Relaxed structures: Pmn21 Cu2ZnSiS4(110) on Fm-3m SnTe(100)

2 cells of Cu2ZnSiS4(110) on 6 of SnTe(100), with [001] along [001]; the film is strained by +3.9% and −1.8% in the plane and −0.5% along its normal. The learned potential PET-MAD placed the film on the substrate, for up to three pairs of terminations. DFT then relaxed up to 6 Å on each side of the interface, with the rest of the substrate held and the rest of the film rigid, and the same atoms of each slab alone.

The strained slab of Pmn21 Cu2ZnSiS4(110) alone (32 Cu, 64 S, 16 Si and 16 Zn atoms), relaxed in r2SCAN+rVV10:
128
Lattice="4.4811 4.4811 0 -13.4432 13.4432 0 0 0 32" pbc="T T F"
S -1.158 7.967 6.852
S -7.879 14.689 6.852
S -5.013 7.387 7.341
S -11.734 14.109 7.34
Zn -4.334 5.22 7.531
Zn -11.055 11.942 7.531
Cu -3.145 8.539 7.737
Cu -9.867 15.261 7.737
S 1.128 5.635 7.987
S -5.594 12.357 7.987
S -2.224 4.928 8.318
S -8.945 11.65 8.319
Si -0.715 6.536 8.387
Si -7.437 13.258 8.387
Cu -1.952 2.731 8.599
Cu -8.673 9.453 8.598
S -3.036 10.239 9.198
S -9.757 16.961 9.198
Si -5.933 7.245 9.263
Si -12.655 13.966 9.262
S -0.023 2.459 9.673
Cu 1.507 4.165 9.675
S -6.744 9.181 9.673
Cu -5.215 10.887 9.676
Cu -3.551 4.675 10.23
Cu -10.273 11.397 10.23
S -0.688 7.512 10.334
S -7.409 14.233 10.334
S -4.447 6.77 10.74
Zn -2.788 8.49 10.748
S -11.169 13.492 10.74
Zn -9.51 15.212 10.748
S 1.719 5.109 11.742
S -5.003 11.831 11.742
Zn -1.105 2.309 11.751
Zn -7.826 9.031 11.751
Cu -0.388 5.982 12.028
Cu -7.109 12.704 12.028
S -2.072 4.427 12.056
S -8.793 11.148 12.056
Cu -5.493 6.633 12.778
Cu -12.215 13.354 12.778
S -2.657 9.51 12.873
S -9.379 16.232 12.873
Si 2.12 3.631 13.227
Si -4.602 10.353 13.227
S 0.616 2.079 13.286
S -6.106 8.801 13.286
S -0.094 7.266 13.938
S -6.816 13.988 13.938
Si -3.017 4.281 13.996
Si -9.739 11.003 13.996
S -3.856 6.226 14.352
S -10.577 12.948 14.352
Cu -2.265 7.875 14.453
Cu -8.986 14.597 14.453
S 2.249 4.604 15.143
S -4.473 11.325 15.143
Cu -0.679 1.812 15.18
Cu -7.401 8.534 15.18
S -1.556 3.899 15.509
Zn 0.134 5.578 15.527
S -8.277 10.621 15.509
Zn -6.588 12.3 15.527
Zn -4.879 6.106 16.473
S -2.074 8.902 16.499
Zn -11.601 12.828 16.473
S -8.796 15.624 16.499
Cu 2.553 3.051 16.816
Cu -4.169 9.773 16.816
S 0.875 1.49 16.858
S -5.846 8.212 16.858
Cu -2.573 3.712 17.556
Cu -9.294 10.434 17.556
S 0.263 6.59 17.651
S -6.459 13.311 17.651
Si -1.681 7.432 18.005
Si -8.403 14.154 18.005
S -3.185 5.88 18.063
S -9.907 12.602 18.063
S 2.826 4.346 18.715
S -3.895 11.068 18.715
Si -0.097 1.361 18.773
Si -6.818 8.082 18.773
S -0.935 3.306 19.13
S -7.657 10.028 19.13
Cu 0.655 4.955 19.23
Cu -6.066 11.676 19.23
S -1.552 8.405 19.92
S -8.274 15.126 19.92
Cu -4.48 5.614 19.957
Cu -11.202 12.335 19.957
S -5.336 7.702 20.26
Zn -3.659 9.361 20.255
S -12.058 14.423 20.26
Zn -10.38 16.083 20.255
Zn -1.978 3.212 21.253
S 0.787 6.026 21.254
Zn -8.699 9.933 21.253
S -5.935 12.747 21.254
S -2.958 5.306 21.67
S -9.679 12.027 21.67
Cu -1.302 6.927 21.77
Cu -8.023 13.649 21.77
Cu 0.47 0.764 22.324
S 3.203 3.733 22.322
Cu -6.251 7.486 22.324
S -3.519 10.454 22.322
Si 1.26 4.529 22.728
Si -5.462 11.251 22.728
S -0.215 2.942 22.786
S -6.936 9.663 22.786
Cu -3.27 8.518 23.393
Cu -9.992 15.24 23.393
Si -3.935 5.265 23.623
Si -10.656 11.987 23.623
S -1.061 8.251 23.687
S -7.783 14.972 23.687
S -4.825 7.11 24.041
S -11.547 13.832 24.041
Cu -1.936 2.834 24.228
Cu -8.658 9.556 24.228
Zn -0.763 6.14 24.474
Zn -7.484 12.862 24.474
S 1.405 5.449 24.649
S -5.317 12.17 24.649
S -2.489 4.815 25.14
S -9.21 11.537 25.14
